Relaxed crystal structures

TbCu2Ga2 (P4/nmm), relaxed in r2SCAN:
{"group": "P4/nmm", "origin": 2, "cell": {"a": 4.09, "c": 10.042}, "sites": [["Tb", "2c", 0.25, 0.25, 0.2469], ["Cu", "2a", 0.75, 0.25, 0], ["Cu", "2c", 0.25, 0.25, 0.6345], ["Ga", "2b", 0.75, 0.25, 0.5], ["Ga", "2c", 0.25, 0.25, 0.8703]]}

BaCu2Sb2 (P4/nmm), relaxed in r2SCAN:
{"group": "P4/nmm", "origin": 2, "cell": {"a": 4.696, "c": 10.714}, "sites": [["Ba", "2c", 0.25, 0.25, 0.239], ["Cu", "2a", 0.75, 0.25, 0], ["Cu", "2c", 0.25, 0.25, 0.6265], ["Sb", "2b", 0.75, 0.25, 0.5], ["Sb", "2c", 0.25, 0.25, 0.8745]]}

CaCu2Ga2 (P4/nmm), relaxed in r2SCAN:
{"group": "P4/nmm", "origin": 2, "cell": {"a": 4.145, "c": 10.137}, "sites": [["Ca", "2c", 0.25, 0.25, 0.2482], ["Cu", "2a", 0.75, 0.25, 0], ["Cu", "2c", 0.25, 0.25, 0.6343], ["Ga", "2b", 0.75, 0.25, 0.5], ["Ga", "2c", 0.25, 0.25, 0.8751]]}

CeCu2Sn2 (P4/nmm), relaxed in r2SCAN:
{"group": "P4/nmm", "origin": 2, "cell": {"a": 4.487, "c": 10.491}, "sites": [["Ce", "2c", 0.25, 0.25, 0.2391], ["Cu", "2a", 0.75, 0.25, 0], ["Cu", "2c", 0.25, 0.25, 0.6335], ["Sn", "2b", 0.75, 0.25, 0.5], ["Sn", "2c", 0.25, 0.25, 0.8744]]}

LaCu2Sn2 (P4/nmm), relaxed in r2SCAN:
{"group": "P4/nmm", "origin": 2, "cell": {"a": 4.501, "c": 10.596}, "sites": [["La", "2c", 0.25, 0.25, 0.2387], ["Cu", "2a", 0.75, 0.25, 0], ["Cu", "2c", 0.25, 0.25, 0.6339], ["Sn", "2b", 0.75, 0.25, 0.5], ["Sn", "2c", 0.25, 0.25, 0.8748]]}

SrCu2Sb2 (P4/nmm), relaxed in r2SCAN:
{"group": "P4/nmm", "origin": 2, "cell": {"a": 4.557, "c": 10.802}, "sites": [["Sr", "2c", 0.25, 0.25, 0.2372], ["Cu", "2a", 0.75, 0.25, 0], ["Cu", "2c", 0.25, 0.25, 0.6328], ["Sb", "2b", 0.75, 0.25, 0.5], ["Sb", "2c", 0.25, 0.25, 0.8707]]}

PaCu2Ga2 (P4/nmm), relaxed in r2SCAN:
{"group": "P4/nmm", "origin": 2, "cell": {"a": 4.117, "c": 9.795}, "sites": [["Pa", "2c", 0.25, 0.25, 0.2439], ["Cu", "2a", 0.75, 0.25, 0], ["Cu", "2c", 0.25, 0.25, 0.6325], ["Ga", "2b", 0.75, 0.25, 0.5], ["Ga", "2c", 0.25, 0.25, 0.8703]]}

SmCu2Ga2 (P4/nmm), relaxed in r2SCAN:
{"group": "P4/nmm", "origin": 2, "cell": {"a": 4.153, "c": 9.988}, "sites": [["Sm", "2c", 0.25, 0.25, 0.2462], ["Cu", "2a", 0.75, 0.25, 0], ["Cu", "2c", 0.25, 0.25, 0.6324], ["Ga", "2b", 0.75, 0.25, 0.5], ["Ga", "2c", 0.25, 0.25, 0.8722]]}

ThCu2Ga2 (P4/nmm), relaxed in r2SCAN:
{"group": "P4/nmm", "origin": 2, "cell": {"a": 4.204, "c": 9.976}, "sites": [["Th", "2c", 0.25, 0.25, 0.2436], ["Cu", "2a", 0.75, 0.25, 0], ["Cu", "2c", 0.25, 0.25, 0.6305], ["Ga", "2b", 0.75, 0.25, 0.5], ["Ga", "2c", 0.25, 0.25, 0.8721]]}

BaCu2Sn2 (P4/nmm), relaxed in r2SCAN:
{"group": "P4/nmm", "origin": 2, "cell": {"a": 4.64, "c": 10.922}, "sites": [["Ba", "2c", 0.25, 0.25, 0.2422], ["Cu", "2a", 0.75, 0.25, 0], ["Cu", "2c", 0.25, 0.25, 0.6313], ["Sn", "2b", 0.75, 0.25, 0.5], ["Sn", "2c", 0.25, 0.25, 0.8813]]}
